Relaxed structures: Si/Si0.9375Sn0.0625 on Si0.75Ge0.25(001)

Each layer is strained to the substrate's lattice, and an alloy is one quasirandom cell.

A superlattice of the two layers (Si94Sn2), relaxed in r2SCAN:
96
Lattice="7.7584 0 0 0 7.7584 0 0 0 32.6934" pbc="T T T"
Si 3.882 3.882 0.638
Si 3.886 7.757 0.648
Si -0.001 3.893 0.659
Si 7.753 7.746 0.671
Si 1.946 3.886 2.001
Si 5.815 3.886 2.004
Si 1.946 7.754 2.005
Si 5.814 7.753 2.015
Si 1.942 1.941 3.351
Si 5.818 1.942 3.356
Si 1.946 5.819 3.362
Si 5.814 5.817 3.367
Si 0.001 1.941 4.706
Si 3.879 1.941 4.709
Si 0.002 5.818 4.71
Si 3.879 5.818 4.72
Si 0.001 0.001 6.061
Si 3.879 0.003 6.065
Si 0.001 3.879 6.062
Si 3.879 3.877 6.067
Si 1.939 0.001 7.416
Si 5.82 0.001 7.416
Si 1.939 3.878 7.416
Si 5.82 3.878 7.417
Si 1.939 1.94 8.769
Si 5.82 1.94 8.77
Si 1.939 5.818 8.768
Si 5.819 5.819 8.769
Si 0.001 1.94 10.122
Si 3.878 1.94 10.121
Si 0.001 5.818 10.121
Si 3.878 5.818 10.121
Si 0.002 0 11.471
Si 3.877 0 11.472
Si 0.001 3.878 11.475
Si 3.878 3.879 11.477
Si 1.938 0 12.828
Si 5.82 0.001 12.818
Si 1.938 3.878 12.831
Si 5.819 3.878 12.828
Si 1.938 1.938 14.186
Si 5.819 1.933 14.176
Si 1.937 5.82 14.182
Si 5.821 5.824 14.171
Si 3.884 1.934 15.533
Si 7.752 1.934 15.537
Si 3.884 5.823 15.523
Si 7.752 5.823 15.533
Si 3.892 3.884 16.867
Si 7.745 3.88 16.878
Si 3.88 7.752 16.89
Si 7.756 7.756 16.9
Si 1.945 3.884 18.191
Si 1.944 7.752 18.249
Si 5.812 3.883 18.25
Si 5.812 7.752 18.256
Si 5.804 1.94 19.601
Si 1.952 1.97 19.554
Si 1.94 5.785 19.577
Si 5.815 5.816 19.624
Si 0.021 1.962 20.895
Si 3.855 1.961 20.956
Si 0.02 5.793 20.955
Si 3.855 5.794 20.963
Si 0.111 0.029 22.21
Si 3.759 0 22.261
Si 0.003 3.843 22.319
Si 3.876 3.875 22.367
Si 1.91 0.027 23.695
Sn 5.837 0.025 23.711
Si 5.843 3.845 23.713
Si 1.916 3.857 23.705
Si 1.823 5.821 25.001
Si 1.934 1.946 25.115
Si 5.945 5.692 25.116
Si 5.817 2.057 25.23
Si 0.023 1.964 26.526
Si 3.852 1.969 26.536
Si 0.034 5.795 26.518
Sn 3.854 5.801 26.521
Si 0.004 0.004 27.864
Si 0.037 3.877 27.912
Si 3.88 0.121 27.97
Si 3.85 3.768 28.022
Si 1.919 0.025 29.275
Si 5.844 0.025 29.268
Si 1.917 3.858 29.336
Si 5.845 3.859 29.276
Si 1.939 5.834 30.63
Si 5.822 5.823 30.607
Si 1.909 1.927 30.678
Si 5.853 1.939 30.654
Si 3.886 1.935 31.982
Si 7.754 1.935 32.04
Si 3.885 5.826 31.975
Si 7.754 5.826 31.981
